Relaxed structures: InTi on amorphous Al2O3

The learned potential PET-MAD made the oxide and the electrode by melting and quenching. DFT then relaxed the atoms toward forces of 0.1 eV/Å.

A periodic stack of oxide and electrode (Al58In28O87Ti28), relaxed in r2SCAN:
201
Lattice="10.5 0 0 0 10.5 0 0 0 28.2269" pbc="T T T"
Al 2.726 6.209 0.013
O 9.056 2.404 0.259
Al 1.78 3.088 0.328
O 1.086 6.63 0.454
O 6.66 6.722 0.497
Al 8.526 10.093 0.483
O 3.43 2.402 0.635
O 9.134 8.342 0.559
Al 4.871 1.357 0.804
O 9.284 5.819 0.807
O 0.445 3.9 1.241
Al 5.381 5.727 1.216
O 0.992 1.234 1.27
O 2.631 9.162 1.424
O 3.76 6.306 1.545
Al 7.782 7.65 1.468
O 7.098 9.245 1.589
Al 0.263 5.58 1.858
O 8.753 0.518 2.038
Al 9.439 2.193 2.002
O 5.926 1.193 2.226
O 8.099 3.301 2.6
O 6.08 5.003 2.618
Al 7.122 10.412 2.895
Al 1.16 0.932 2.977
O 1.412 6.22 3.062
O 7.736 6.945 3.099
Al 2.472 9.318 3.079
Al 7.98 5.049 3.19
Al 3.115 6.428 3.164
Al 6.692 2.426 3.286
O 0.114 2.235 3.486
O 9.732 5.345 3.462
O 0.737 9.745 3.528
O 2.842 0.524 3.562
O 3.195 8.006 3.995
O 7.475 1.128 4.241
O 3.671 5.116 4.152
O 6.356 9.271 4.246
O 5.395 3.024 4.282
Al 5.481 4.831 4.33
Al 6.94 7.597 4.532
Al 0.435 6.032 4.574
O 7.326 4.621 4.787
Al 0.448 2.917 5.142
O 5.646 6.508 5.074
Al 0.445 9.33 5.239
Al 2.881 0.747 5.367
O 1.175 4.61 5.397
O 0.777 7.577 5.398
O 1.814 2.023 5.641
Al 2.954 4.803 5.786
Al 2.841 8.082 5.795
Al 5.661 9.919 5.815
O 4.597 0.869 5.852
Al 8.162 1.209 5.878
O 9.357 2.628 5.868
O 2.101 9.709 5.897
O 9.556 10.152 5.948
Al 5.274 2.552 6.004
O 7.895 7.717 5.997
Al 8.106 3.895 6.206
O 4.271 3.897 6.445
O 4.579 8.618 6.379
O 6.969 2.534 6.532
O 3.242 6.469 6.493
Al 5.008 6.899 6.702
O 7.144 10.359 6.692
Al 8.425 9.158 6.893
O 8.785 5.22 7.022
Al 7.998 6.633 7.609
O 6.195 6.616 7.936
O 8.802 8.149 8.259
In 5.362 3.593 9.507
In 8.922 4.946 10.02
Ti 6.42 6.16 9.963
Ti 8.901 7.851 10.213
In 2.871 1.586 10.359
In 8.631 0.478 10.586
In 5.761 1.062 10.756
In 2.888 4.466 10.827
In 0.995 9.473 10.838
In 10.471 2.784 10.945
In 3.269 7.591 11.196
In 6.226 8.641 11.338
In 0.507 6.351 11.612
In 7.121 3.561 12.03
Ti 3.826 10.218 12.384
Ti 5.16 5.952 12.455
Ti 7.875 6.342 12.749
In 8.623 9.133 12.911
Ti 1.828 1.957 13.001
Ti 4.428 2.942 13.02
Ti 2.726 5.206 13.469
Ti 6.66 0.907 13.607
Ti 9.286 1.513 13.585
In 0.953 9.848 13.751
In 0.118 4.102 14.036
Ti 5.541 8.428 14.148
Ti 2.905 7.813 14.208
Ti 10.379 7.079 14.339
Ti 7.779 4.155 14.722
Ti 3.636 0.356 14.792
Ti 4.824 5.655 15.209
Ti 2.829 3.153 15.29
Ti 0.613 1.503 15.498
Ti 9.047 9.84 15.601
In 5.581 2.677 15.733
In 7.571 7.017 15.813
Ti 2.05 6.018 16.002
In 6.184 10.284 16.234
Ti 1.106 8.558 16.312
Ti 8.412 2.091 16.394
Ti 9.799 5.339 16.464
Ti 3.927 8.461 16.565
Ti 2.988 0.754 17.266
Ti 7.215 4.61 17.572
In 1.129 3.229 17.69
In 4.079 3.998 17.894
In 0.043 0.228 17.975
In 5.459 6.738 18.174
In 7.898 9.607 18.493
Ti 1.849 5.854 18.842
Ti 10.001 7.5 18.848
In 6.607 2.092 18.93
In 2.137 8.806 18.894
In 4.996 9.831 18.973
In 9.536 4.591 19.132
In 2.97 1.837 20.088
Al 6.855 5.62 20.558
O 2.441 5.818 20.66
O 9.796 7.552 20.818
O 6.535 1.981 21.127
O 5.405 4.712 21.318
Al 0.917 6.785 21.302
O 6.951 7.323 21.332
Al 3.824 5.394 21.686
O 7.84 4.711 21.861
Al 8.524 8.087 21.925
O 8.052 9.735 22.124
Al 6.95 0.571 22.168
Al 6.446 3.437 22.252
O 0.328 5.31 22.31
Al 5.681 8.143 22.338
O 4.23 7.055 22.39
O 1.609 7.807 22.539
O 5.415 9.964 22.652
Al 9.158 5.226 22.921
O 3.064 4.514 23.056
O 7.306 1.911 23.396
O 4.687 2.195 23.36
O 9.154 7.075 23.429
Al 1.4 4.862 23.656
Al 2.869 7.298 23.653
Al 4.469 0.457 23.814
O 6.39 7.509 23.832
O 6.139 4.213 23.934
O 9.358 3.975 24.109
Al 3.219 2.899 24.196
O 2.795 0.848 24.33
Al 5.848 5.86 24.419
Al 8.492 2.54 24.528
O 1.534 3.359 24.575
O 1.471 6.4 24.59
Al 0.021 7.519 24.644
O 3.286 8.735 24.755
Al 5.795 2.542 24.859
O 4.234 6.351 24.94
O 0.436 9.35 24.884
O 9.799 1.537 25.232
Al 2.072 9.987 25.17
O 5.454 0.697 25.29
Al 7.265 7.999 25.299
O 8.11 9.482 25.333
O 4.248 3.172 25.704
Al 9.578 10.28 25.687
O 7.308 2.608 25.827
Al 0.362 2.962 25.815
O 6.967 6.263 25.809
Al 4.309 7.781 25.892
O 9.771 7.297 26.221
O 5.81 8.612 26.27
O 10.294 4.299 26.713
Al 5.991 10.331 26.722
O 2.122 10.072 26.992
O 1.279 2.139 27.111
Al 6.781 5.564 27.359
O 3.44 7.644 27.412
Al 4.238 3.52 27.466
O 9.908 10.368 27.453
O 7.347 0.481 27.647
Al 7.44 2.393 27.59
O 7.686 4.22 27.804
O 2.672 4.502 27.812
O 5.131 5.051 27.819
Al 0.921 0.598 27.858
Al 10.05 7.102 27.896
O 5.692 2.468 27.96
O 4.69 10.359 28.046
Al 3.276 9.297 28.108
Al 9.423 4.158 28.164

A periodic stack of oxide and electrode (Al58In28O87Ti28), relaxed in r2SCAN:
201
Lattice="10.5 0 0 0 10.5 0 0 0 27.7426" pbc="T T T"
O 9.557 0.994 0.051
O 2.038 1.836 0.348
O 6.759 2.483 0.291
O 6.401 7.562 0.526
O 1.799 9.891 0.634
Al 1.768 8.014 0.741
Al 7.897 1.228 0.871
O 3.683 8.119 1.031
Al 10.421 10.01 0.96
O 4.745 3.67 1.121
Al 6.566 4.176 1.187
O 10.428 3.187 1.265
Al 1.038 4.676 1.303
O 1.871 6.381 1.49
O 0.159 8.326 1.67
Al 2.038 0.846 1.77
O 9.971 5.419 1.948
O 6.296 5.597 2.339
Al 6.757 7.277 2.292
O 8.297 0.675 2.448
O 0.467 0.493 2.491
O 7.607 3.589 2.478
Al 9.334 3.836 2.508
Al 3.79 3.332 2.582
O 2.296 4.279 2.643
Al 10.053 7.013 2.669
O 3.312 1.576 2.829
Al 4.047 8.331 2.755
O 8.348 7.435 3.074
O 5.767 8.545 3.101
Al 2.279 5.978 3.153
Al 9.608 1.018 3.54
O 3.723 6.819 3.635
O 3.188 9.539 3.735
O 9.741 2.793 3.893
O 4.88 3.746 3.935
Al 6.739 4.536 3.937
O 0.81 6.6 3.903
Al 3.699 0.705 4.34
O 8.564 5.192 4.424
O 5.478 0.525 4.674
Al 8.021 6.89 4.85
Al 5.971 9.297 4.787
O 6.343 6.173 4.881
O 9.507 0.134 5.107
O 2.384 2.962 5.212
O 7.242 3.27 5.22
Al 4.668 6.605 5.224
Al 9.11 3.745 5.328
O 7.457 8.643 5.392
Al 3.91 3.756 5.489
O 4.649 8.366 5.637
Al 2.942 8.983 5.57
Al 0.608 6.586 5.697
O 9.53 7.441 5.75
Al 6.272 1.877 5.766
O 3.004 0.241 5.947
O 0.31 4.838 6.014
O 3.809 5.374 6.01
Al 9.059 9.13 6.012
O 1.817 7.816 6.051
O 4.69 2.428 6.415
Al 1.099 3.264 6.399
O 9.886 2.567 6.487
O 7.359 0.985 6.71
Al 9.07 1.036 6.718
Al 3.332 1.496 7.263
O 9.456 9.975 7.553
O 1.948 2.483 7.736
In 0.604 7.386 9.065
In 6.608 5.08 9.346
Ti 9.939 9.954 9.501
In 4.271 0.617 9.601
In 8.53 2.457 9.621
In 1.111 1.812 9.924
In 10.31 4.749 9.915
In 5.313 8.521 10.602
In 8.311 7.557 10.743
Ti 7.481 0.052 11.012
In 1.926 9.093 11.114
In 2.875 6.042 11.289
In 6.188 2.731 11.535
In 3.323 2.896 11.591
Ti 0.278 6.679 12.058
Ti 8.56 4.647 12.215
In 5.913 6.075 12.215
Ti 4.826 0.271 12.361
In 9.572 1.827 12.37
Ti 9.53 9.424 12.499
Ti 0.903 3.992 12.56
Ti 1.889 0.738 12.982
Ti 6.838 8.841 13.109
Ti 3.923 8.036 13.315
Ti 7.206 1.062 13.836
Ti 8.895 6.886 13.916
Ti 3.534 5.216 13.973
Ti 1.229 8.572 14.059
In 6.342 4.059 14.342
Ti 4.179 2.103 14.366
Ti 9.142 3.668 14.73
Ti 5.253 9.901 14.885
In 0.889 5.84 14.964
Ti 5.872 6.946 14.973
In 10.138 0.424 15.116
In 1.531 2.893 15.171
Ti 2.616 10.481 15.428
Ti 8.118 8.86 15.539
Ti 3.217 7.511 15.952
Ti 4.006 4.046 16.493
In 8.558 6.018 16.612
Ti 7.549 0.733 16.652
Ti 0.318 8.2 16.652
In 4.82 1.354 17.133
Ti 6.861 3.481 17.05
In 5.656 8.92 17.426
In 9.642 2.773 17.564
In 5.313 6.124 17.764
Ti 2.01 2.018 17.853
In 1.921 5.099 17.966
In 2.48 9.635 18.128
In 9.847 10.338 18.178
Ti 7.991 8.047 18.79
Ti 4.859 3.54 19.094
In 10.386 6.704 19.134
In 7.658 5.117 19.31
Al 3.033 0.571 20.489
O 4.435 1.998 20.567
O 7.501 8.651 20.588
O 7.312 1.056 20.816
O 4.457 4.473 20.979
O 1.932 9.806 20.978
O 2.011 2.092 21.115
O 9.759 3.525 21.074
O 9.744 0.797 21.244
Al 8.654 2.209 21.308
Al 8.358 10.05 21.317
Al 5.661 1.017 21.427
O 4.514 10.148 21.351
Al 7.135 7.143 21.536
Al 3.405 3.159 21.587
Al 0.777 3.22 21.819
O 5.247 7.268 21.753
Al 0.476 10.147 21.763
O 9.757 8.9 22.003
Al 5.152 5.542 22.147
O 2.05 4.437 22.152
O 6.908 5.316 22.212
Al 4.368 8.71 22.357
O 8.105 2.642 22.993
O 7.896 10.209 23.046
O 5.803 1.551 23.074
O 7.671 7.566 23.21
O 3.674 2.971 23.386
Al 7.87 4.371 23.359
O 0.797 0.029 23.51
O 2.947 8.633 23.489
O 0.447 2.821 23.591
Al 8.952 8.774 23.61
Al 2.899 4.528 23.692
O 4.436 5.451 23.817
Al 7.431 1.181 23.949
O 5.311 9.024 23.859
O 9.286 5.011 24.214
Al 1.446 9.089 24.302
Al 0.146 1.328 24.501
Al 4.79 2.029 24.483
Al 6.638 8.131 24.546
O 10.45 8.185 24.566
Al 0.195 4.147 24.734
O 6.974 4.424 24.913
O 1.762 5.023 24.934
Al 3.891 9.486 24.905
O 9.004 0.925 25.034
O 3.707 0.76 25.055
O 7.989 8.954 25.334
O 6.29 1.172 25.39
Al 5.337 5.144 25.419
O 6.226 6.813 25.692
O 2.281 9.493 25.801
O 1.091 1.558 25.939
O 4.733 3.431 25.876
Al 8.447 4.692 25.986
O 9.846 3.589 26.224
Al 10.225 7.691 26.259
O 4.933 9.061 26.374
Al 8.692 10.303 26.423
O 8.983 6.457 26.495
Al 2.555 0.685 26.648
Al 2.264 5.665 26.581
O 4.007 6.127 26.625
Al 5.748 0.12 26.71
O 1.318 7.173 26.878
Al 7.354 6.721 27.074
O 9.861 9.156 27.143
Al 0.446 2.543 27.404
O 1.586 4.332 27.433
O 7.234 4.991 27.448
Al 4.749 7.62 27.407
O 4.402 0.986 27.485
Al 5.037 2.627 27.459
O 7.267 10.401 27.554

A periodic stack of oxide and electrode (Al58In28O87Ti28), relaxed in r2SCAN:
201
Lattice="10.5 0 0 0 10.5 0 0 0 28.5134" pbc="T T T"
O 8.858 8.348 0.048
O 0.596 10.367 0.211
O 6.542 0.083 0.43
O 8.731 1.815 0.496
O 6.277 7.447 0.456
Al 7.093 5.918 0.665
Al 7.179 8.914 0.72
Al 9.986 7.16 0.793
Al 10.217 1.063 1.017
Al 2.818 1.439 1.514
Al 4.143 6.029 1.486
O 5.742 5.116 1.614
O 8.632 6.284 1.64
Al 2.508 8.683 1.607
Al 7.606 0.914 1.812
O 1.001 7.562 1.806
O 1.077 1.78 1.993
O 3.636 2.729 2.231
O 3.84 7.652 2.347
O 2.885 10.299 2.338
O 2.799 5.263 2.416
O 7.402 9.541 2.413
O 6.68 2.223 2.451
O 9.35 0.666 2.568
Al 6.118 3.785 2.867
Al 1.543 6.326 3.077
Al 8.775 5.873 3.328
O 0.029 5.435 3.43
Al 0.196 1.247 3.503
Al 3.164 3.778 3.478
O 7.602 4.55 3.735
O 4.801 4.286 4.014
Al 7.396 8.887 4.028
Al 2.884 0.162 4.11
O 8.623 7.494 4.089
Al 4.131 7.779 4.195
O 2.218 7.341 4.371
O 5.981 7.871 4.361
O 1.108 10.497 4.444
O 10.297 2.594 4.519
O 3.199 1.787 4.659
O 2.019 4.397 4.75
Al 0.233 4.3 4.864
O 3.898 9.455 4.884
O 7.495 10.156 5.39
O 5.935 2.438 5.545
Al 7.74 4.237 5.537
O 9.252 5.313 5.585
O 4.346 6.589 5.63
Al 4.83 4.877 5.662
Al 9.138 7.122 5.756
Al 4.281 2.111 5.995
O 0.062 8.086 6.016
Al 7.147 1.34 6.099
O 6.472 5.317 6.129
Al 6.07 7.152 6.058
Al 1.765 7.424 6.099
Al 0.662 9.808 6.079
O 8.351 2.69 6.242
Al 10.068 2.214 6.327
O 7.73 7.732 6.546
O 3.8 3.76 6.593
Al 2.134 4.373 6.644
O 10.251 0.578 6.745
O 0.573 3.593 6.663
O 2.193 9.062 6.72
Al 3.921 9.557 6.773
O 1.884 6.024 7.049
O 5.476 8.619 7.047
O 4.19 0.754 7.091
Al 7.251 9.398 7.179
O 6.793 0.601 7.656
Ti 5.21 0.625 8.937
Ti 5.507 8.407 9.176
In 3.33 6.023 9.317
In 6.816 5.958 9.555
In 2.547 1.758 9.883
In 8.055 9.223 9.898
In 5.076 3.471 9.952
In 3.066 9.244 10.007
In 1.123 4.306 10.405
In 0.094 9.316 11.106
In 7.183 1.68 11.336
In 9.416 6.051 11.395
Ti 4.694 6.739 11.584
Ti 5.543 9.794 11.586
Ti 1.882 6.967 11.882
Ti 6.825 4.479 12.036
Ti 6.986 7.299 12.176
Ti 3.476 4.595 12.32
Ti 4.473 1.764 12.374
In 1.637 2.229 12.669
Ti 2.421 9.816 12.655
In 8.255 10.064 13.009
In 9.268 2.784 13.185
Ti 0.73 4.945 13.371
Ti 10.291 7.741 13.623
In 4.448 8.348 13.828
Ti 5.542 5.666 14.166
Ti 0.251 0.077 14.276
Ti 8.316 5.409 14.255
In 6.527 2.95 14.42
Ti 5.704 0.299 14.517
Ti 2.808 6.154 14.475
Ti 3.769 3.505 14.795
In 7.288 8.088 14.821
In 2.921 0.852 14.963
Ti 1.818 8.676 15.357
Ti 0.901 3.068 15.572
Ti 8.499 0.973 15.661
In 0.108 6.172 15.975
Ti 9.559 9.091 16.315
In 4.714 7.416 16.684
Ti 5.439 4.544 16.761
In 8.543 3.711 16.899
Ti 0.955 0.459 16.983
Ti 7.666 6.455 16.974
Ti 6.755 9.619 17.073
Ti 3.28 2.43 17.323
In 2.619 5.145 17.276
In 6.149 1.82 17.385
In 3.758 10.043 17.52
In 1.06 8.177 18.248
Ti 8.947 0.757 18.393
In 0.714 2.899 18.583
In 8.371 8.286 18.934
In 10.201 5.662 19.039
In 6.731 5.683 19.427
O 9.116 0.928 20.339
Al 8.664 9.725 21.15
Al 8.326 1.937 21.568
O 6.983 5.842 21.615
O 7.068 3.181 21.683
O 3.395 6.559 21.723
O 10.341 9.143 21.657
O 4.979 1.099 21.885
O 3.907 3.508 21.928
O 2.834 9.754 21.875
O 1.495 1.43 21.982
O 5.439 8.641 21.991
O 7.617 0.371 22.149
Al 1.132 10.142 22.247
Al 3.256 1.041 22.288
Al 5.448 2.812 22.288
O 9.474 3.097 22.283
Al 3.66 8.177 22.284
Al 6.669 7.378 22.421
O 8.174 8.303 22.428
Al 8.136 4.632 22.492
Al 3.187 5.011 22.494
Al 5.997 10.274 22.526
O 9.56 5.868 22.596
Al 9.807 7.657 22.594
Al 0.671 2.851 22.766
O 1.454 4.489 22.881
Al 0.369 5.584 23.811
O 0.596 7.354 23.835
O 3.33 7.997 24.023
O 0.986 9.974 23.967
O 3.253 1.131 24.069
O 5.572 2.735 24.067
O 3.908 5.227 24.139
O 6.187 7.144 24.109
O 7.701 4.728 24.169
O 5.7 10.335 24.229
O 0.7 2.302 24.435
Al 4.501 6.838 24.852
Al 1.672 8.417 24.919
Al 1.728 0.764 24.982
Al 4.806 1.328 24.977
Al 4.901 4.063 25.091
Al 7.113 5.99 25.161
O 0.202 4.955 25.45
Al 5.936 9.45 25.773
O 5.599 5.455 25.919
O 4.101 2.787 26.01
Al 0.552 3.18 26.006
O 2.336 9.801 25.974
O 8.509 6.607 26.139
O 2.375 6.99 26.226
O 4.869 8.065 26.235
O 7.55 9.204 26.269
O 0.138 8.644 26.434
O 5.161 0.387 26.492
O 1.486 1.648 26.589
Al 8.925 8.306 26.713
O 9.506 3.364 26.877
Al 9.428 5.216 26.869
Al 2.892 2.522 27.206
O 1.907 4.001 27.208
Al 3.591 7.717 27.349
Al 1.849 5.738 27.398
Al 1.319 9.611 27.383
O 6.447 2.583 27.657
Al 8.067 3.036 27.899
Al 5.509 1.198 27.996
O 0.155 6.063 28.028
O 7.984 4.851 28.083
O 3.382 6.234 28.396
O 2.689 8.824 28.386
O 3.667 1.512 28.452

A periodic stack of oxide and electrode (Al58In28O87Ti28), relaxed in r2SCAN:
201
Lattice="10.5 0 0 0 10.5 0 0 0 27.679" pbc="T T T"
O 7.813 3.385 0.074
O 8.819 5.976 0.051
O 8.099 0.657 0.227
Al 4.784 5.387 0.438
Al 7.595 7.237 0.616
O 5.171 3.6 0.673
O 5.812 6.751 0.721
O 3.056 5.596 0.927
O 3.695 8.674 0.964
O 4.448 0.925 1.054
Al 2.092 7.736 1.197
Al 0.64 2.319 1.337
O 0.613 6.543 1.331
Al 2.828 10.356 1.261
Al 6.785 3.437 1.544
O 6.959 8.824 1.52
O 1.506 3.738 1.805
Al 8.391 0.899 1.915
Al 5.265 8.236 1.874
O 2 1.325 1.964
O 1.452 9.292 1.963
O 8.372 6.973 2.232
O 6.841 1.746 2.339
O 9.693 2.084 2.348
Al 2.028 5.341 2.491
O 9.205 9.986 2.517
Al 5.251 0.958 2.648
O 6.713 4.686 2.695
Al 9.986 6.501 2.745
O 2.606 7.056 2.875
Al 8.144 8.629 2.892
O 5.058 9.753 2.975
Al 2.604 2.715 3.066
Al 0.387 9.425 3.406
O 3.235 4.379 3.462
O 5.494 7.332 3.499
O 4.161 1.915 3.659
O 0.515 5.42 3.691
O 9.894 7.973 3.793
Al 10.181 1.814 4.029
Al 6.529 5.872 3.972
O 1.289 2.503 4.283
Al 3.018 7.54 4.491
O 7.485 8.837 4.546
Al 5.68 9.104 4.536
O 0.148 0.208 4.564
O 8.673 1.662 4.934
O 1.693 8.718 4.919
O 7.938 6.235 4.967
Al 3.819 4.708 5.101
O 5.776 0.383 5.19
O 5.534 5.081 5.304
Al 0.885 5.465 5.439
O 2.65 6.043 5.439
Al 8.86 7.659 5.363
O 4.159 8.636 5.403
Al 4.487 1.789 5.475
Al 7.15 1.348 5.785
O 3.01 0.857 6.047
Al 1.79 2.368 6.014
O 3.396 3.236 5.951
Al 9.616 0.337 6.123
O 6.014 2.639 6.139
O 10.433 6.747 6.14
Al 2.857 9.629 6.154
O 0.739 3.969 6.335
O 9.612 9.062 6.34
Al 0.688 8.283 6.486
Al 6.564 4.287 6.689
O 0.264 1.595 6.798
O 8.077 0.613 7.095
O 8.272 3.77 7.2
Al 9.967 3.174 7.337
O 1.938 8.943 7.453
Ti 7.885 1.077 8.954
In 5.934 5.779 8.971
In 6.993 8.557 9.131
Ti 8.392 3.928 9.34
In 2.718 6.493 9.252
In 0.624 4.74 9.465
Ti 10.327 1.891 10.027
In 5.848 2.768 10.14
In 9.067 6.719 10.293
In 3.212 0.797 10.746
Ti 4.543 7.831 10.726
Ti 6.02 0.027 10.996
In 1.343 8.919 10.978
Ti 8.912 9.896 11
In 4.318 4.906 11.583
Ti 8.131 1.957 11.726
In 1.851 3.348 11.809
Ti 9.635 4.284 12.032
Ti 7.145 4.975 11.982
In 7.005 8.007 12.129
Ti 0.157 0.91 12.489
Ti 2.729 6.981 12.643
Ti 5.354 2.016 12.884
Ti 4.283 9.512 12.888
Ti 9.763 7.771 12.956
Ti 7.144 10.468 13.533
Ti 5.149 6.845 13.778
In 2.696 1.385 13.904
In 0.807 5.556 13.925
In 1.552 9.206 13.982
Ti 0.156 2.826 14.418
Ti 3.281 4.304 14.353
In 6.04 4.284 14.503
Ti 8.021 2.306 14.584
Ti 8.64 5.32 14.743
Ti 9.659 0.111 14.88
In 7.977 8.13 15.264
Ti 3.102 7.058 15.469
Ti 4.993 1.831 15.598
In 5.196 9.17 15.595
Ti 0.207 7.554 15.821
Ti 7.316 0.46 16.533
Ti 6.008 6.39 16.547
In 2.155 2.287 16.693
In 0.418 4.693 16.704
Ti 9.63 2.069 16.917
In 2.092 9.758 16.873
In 4.158 4.415 17.114
In 7.394 3.879 17.176
In 9.637 9.476 17.712
Ti 8.982 6.467 18.013
In 4.67 0.192 18.207
In 1.467 6.961 18.301
In 6.939 8.499 18.302
In 4.147 7.678 18.41
In 7.473 1.256 19.092
O 9.255 6.25 19.962
O 10.472 0.891 20.601
O 2.867 0.783 20.766
Al 10.208 7.638 20.776
O 7.811 2.084 21.112
O 1.197 8.675 21.111
Al 1.337 10.471 21.085
Al 8.979 5.052 21.202
O 10.142 3.707 21.409
Al 9.538 1.987 21.484
O 7.294 4.707 21.502
O 4.91 3.199 21.585
Al 3.488 2.085 21.669
O 0.778 6.286 21.742
O 8.981 8.459 21.67
Al 6.639 3.135 21.913
O 2.542 3.59 22.015
O 6.215 7.569 21.971
Al 1.078 4.534 22.127
Al 2.038 7.529 22.311
O 3.351 6.179 22.486
O 3.524 8.625 22.549
Al 4.066 4.527 22.613
Al 7.534 8.703 22.565
O 8.949 5.879 22.799
Al 7.163 6.168 22.761
O 1.501 0.17 22.92
Al 4.72 7.313 22.952
O 7.056 10.245 23.09
O 4.009 1.213 23.226
O 9.448 1.454 23.228
O 5.62 5.414 23.242
Al 3.17 10.154 23.303
O 6.601 2.436 23.621
Al 7.778 1.077 23.839
O 0.72 4.783 23.825
Al 10.296 6.372 23.876
O 7.534 7.599 24.018
O 1.079 7.71 23.978
Al 0.399 0.888 24.069
Al 4.945 2.228 24.345
O 4.231 3.825 24.308
O 4.943 7.209 24.776
O 1.05 2.286 24.986
Al 5.098 5.367 25.043
O 3.111 9.54 24.974
Al 0.286 3.914 25.276
Al 1.481 8.759 25.442
O 9.693 6.089 25.5
Al 6.57 7.66 25.491
O 0.597 10.341 25.485
O 8.037 0.836 25.569
O 9.114 3.478 25.675
O 6.722 5.623 25.841
O 4.774 1.47 25.966
O 5.773 9.476 26.186
Al 4.176 10.2 26.228
Al 8.274 4.923 26.41
Al 1.439 1.316 26.474
O 4.082 5.13 26.488
O 0.96 4.815 26.693
Al 7.409 10.016 26.731
Al 8.703 2.068 26.835
O 7.79 8.246 26.753
O 1.289 7.764 26.932
Al 0.039 6.376 27.141
O 2.636 0.141 27.161
O 2.672 2.744 27.151
Al 2.558 4.513 27.238
O 0.017 1.856 27.444
Al 4.314 2.231 27.549
